Relaxed crystal structures

Pb27Ti2WO33 (P1), relaxed in r2SCAN+rVV10:
{"group": "P1", "cell": {"a": 10.096, "b": 10.101, "c": 13.128, "alpha": 69.22, "beta": 76.27, "gamma": 103.28}, "sites": [["Pb", "1a", 0.0133, 0, 0.9867], ["Pb", "1a", 0.4169, 0.0933, 0.884], ["Pb", "1a", 0.4799, 0.6998, 0.6092], ["Pb", "1a", 0.9558, 0.9122, 0.7415], ["Pb", "1a", 0.8909, 0.3035, 0.0165], ["Pb", "1a", 0.4858, 0.207, 0.1162], ["Pb", "1a", 0.2859, 0.3978, 0.9195], ["Pb", "1a", 0.5446, 0.7952, 0.85], ["Pb", "1a", 0.7464, 0.6057, 0.0475], ["Pb", "1a", 0.6806, 0.004, 0.3168], ["Pb", "1a", 0.0865, 0.0969, 0.2185], ["Pb", "1a", 0.1451, 0.6951, 0.9476], ["Pb", "1a", 0.6153, 0.9072, 0.077], ["Pb", "1a", 0.5563, 0.3075, 0.3475], ["Pb", "1a", 0.1575, 0.2139, 0.4438], ["Pb", "1a", 0.9556, 0.4004, 0.253], ["Pb", "1a", 0.2111, 0.7918, 0.1853], ["Pb", "1a", 0.4114, 0.6048, 0.3757], ["Pb", "1a", 0.3491, 0.0021, 0.6504], ["Pb", "1a", 0.7545, 0.0961, 0.5501], ["Pb", "1a", 0.8122, 0.6974, 0.2824], ["Pb", "1a", 0.2821, 0.9067, 0.4117], ["Pb", "1a", 0.2259, 0.3084, 0.6797], ["Pb", "1a", 0.8247, 0.2031, 0.779], ["Pb", "1a", 0.6218, 0.3975, 0.5788], ["Pb", "1a", 0.8859, 0.8013, 0.5092], ["Pb", "1a", 0.0886, 0.6057, 0.709], ["W", "1a", 0.7198, 0.5021, 0.7792], ["Ti", "1a", 0.3834, 0.5022, 0.1152], ["Ti", "1a", 0.0498, 0.5014, 0.4499], ["O", "1a", 0.5994, 0.5029, 0.8989], ["O", "1a", 0.6066, 0.0038, 0.8901], ["O", "1a", 0.4437, 0.5032, 0.5567], ["O", "1a", 0.8383, 0.1124, 0.9634], ["O", "1a", 0.4081, 0.199, 0.7029], ["O", "1a", 0.6959, 0.8913, 0.4999], ["O", "1a", 0.1285, 0.8045, 0.7602], ["O", "1a", 0.6425, 0.3131, 0.7694], ["O", "1a", 0.6679, 0.5895, 0.6425], ["O", "1a", 0.8857, 0.6905, 0.7013], ["O", "1a", 0.8603, 0.4141, 0.8279], ["O", "1a", 0.265, 0.5018, 0.2339], ["O", "1a", 0.2725, 0.0014, 0.2268], ["O", "1a", 0.1049, 0.4996, 0.8921], ["O", "1a", 0.5027, 0.1118, 0.2988], ["O", "1a", 0.0694, 0.1981, 0.0387], ["O", "1a", 0.358, 0.8921, 0.8366], ["O", "1a", 0.7921, 0.806, 0.0968], ["O", "1a", 0.302, 0.3093, 0.1072], ["O", "1a", 0.3264, 0.5909, 0.9782], ["O", "1a", 0.549, 0.6958, 0.0376], ["O", "1a", 0.5246, 0.4135, 0.1666], ["O", "1a", 0.9319, 0.5005, 0.569], ["O", "1a", 0.9429, 0.0008, 0.5579], ["O", "1a", 0.7726, 0.5031, 0.2266], ["O", "1a", 0.1736, 0.1122, 0.631], ["O", "1a", 0.7371, 0.1984, 0.3712], ["O", "1a", 0.0258, 0.8924, 0.1699], ["O", "1a", 0.4606, 0.8063, 0.4281], ["O", "1a", 0.9687, 0.3084, 0.4416], ["O", "1a", 0.9924, 0.5911, 0.3141], ["O", "1a", 0.2157, 0.6946, 0.3729], ["O", "1a", 0.1924, 0.4126, 0.5007]]}

Pb27Ti2TaO33 (P1), relaxed in r2SCAN+rVV10:
{"group": "P1", "cell": {"a": 10.09, "b": 10.095, "c": 13.072, "alpha": 69.52, "beta": 75.68, "gamma": 103.04}, "sites": [["Pb", "1a", 0.0133, 0, 0.9867], ["Pb", "1a", 0.4166, 0.0919, 0.8853], ["Pb", "1a", 0.4786, 0.7, 0.6107], ["Pb", "1a", 0.9533, 0.9109, 0.7427], ["Pb", "1a", 0.892, 0.3052, 0.0165], ["Pb", "1a", 0.4869, 0.2096, 0.1137], ["Pb", "1a", 0.2899, 0.3995, 0.9184], ["Pb", "1a", 0.5459, 0.7923, 0.8502], ["Pb", "1a", 0.7457, 0.6047, 0.0459], ["Pb", "1a", 0.6797, 0.0049, 0.3168], ["Pb", "1a", 0.0858, 0.099, 0.2181], ["Pb", "1a", 0.1457, 0.6961, 0.9488], ["Pb", "1a", 0.6141, 0.9064, 0.0786], ["Pb", "1a", 0.554, 0.3082, 0.3479], ["Pb", "1a", 0.1539, 0.2169, 0.4451], ["Pb", "1a", 0.9537, 0.4017, 0.2551], ["Pb", "1a", 0.2079, 0.7911, 0.1879], ["Pb", "1a", 0.4059, 0.6046, 0.3777], ["Pb", "1a", 0.348, 0.0027, 0.6504], ["Pb", "1a", 0.7499, 0.0959, 0.5523], ["Pb", "1a", 0.8078, 0.6986, 0.2824], ["Pb", "1a", 0.2815, 0.9107, 0.412], ["Pb", "1a", 0.2225, 0.3068, 0.683], ["Pb", "1a", 0.824, 0.2007, 0.7803], ["Pb", "1a", 0.6183, 0.3973, 0.5784], ["Pb", "1a", 0.8856, 0.8047, 0.508], ["Pb", "1a", 0.0905, 0.607, 0.7094], ["Ta", "1a", 0.725, 0.5024, 0.7735], ["Ti", "1a", 0.383, 0.5024, 0.1157], ["Ti", "1a", 0.0428, 0.5026, 0.455], ["O", "1a", 0.6001, 0.503, 0.898], ["O", "1a", 0.6069, 0.0016, 0.8917], ["O", "1a", 0.4389, 0.5017, 0.5585], ["O", "1a", 0.8373, 0.1119, 0.9647], ["O", "1a", 0.4053, 0.199, 0.7041], ["O", "1a", 0.694, 0.8923, 0.5008], ["O", "1a", 0.1273, 0.8049, 0.7615], ["O", "1a", 0.6383, 0.3074, 0.7715], ["O", "1a", 0.663, 0.5919, 0.6408], ["O", "1a", 0.8877, 0.6971, 0.7004], ["O", "1a", 0.8631, 0.4132, 0.8307], ["O", "1a", 0.2635, 0.5024, 0.2354], ["O", "1a", 0.2716, 0.0025, 0.227], ["O", "1a", 0.1074, 0.5021, 0.8918], ["O", "1a", 0.5026, 0.1134, 0.2981], ["O", "1a", 0.0712, 0.1991, 0.0377], ["O", "1a", 0.3594, 0.892, 0.8356], ["O", "1a", 0.7917, 0.8057, 0.0963], ["O", "1a", 0.3014, 0.3098, 0.1076], ["O", "1a", 0.3267, 0.5915, 0.9789], ["O", "1a", 0.5488, 0.695, 0.0388], ["O", "1a", 0.5238, 0.413, 0.1672], ["O", "1a", 0.9226, 0.5019, 0.5759], ["O", "1a", 0.9396, 0.0033, 0.5581], ["O", "1a", 0.7709, 0.5035, 0.2273], ["O", "1a", 0.1713, 0.1129, 0.6316], ["O", "1a", 0.7352, 0.199, 0.3725], ["O", "1a", 0.023, 0.8925, 0.1713], ["O", "1a", 0.4585, 0.8073, 0.4286], ["O", "1a", 0.9634, 0.3107, 0.4457], ["O", "1a", 0.9873, 0.5914, 0.3184], ["O", "1a", 0.2092, 0.6946, 0.3774], ["O", "1a", 0.1852, 0.4138, 0.5048]]}
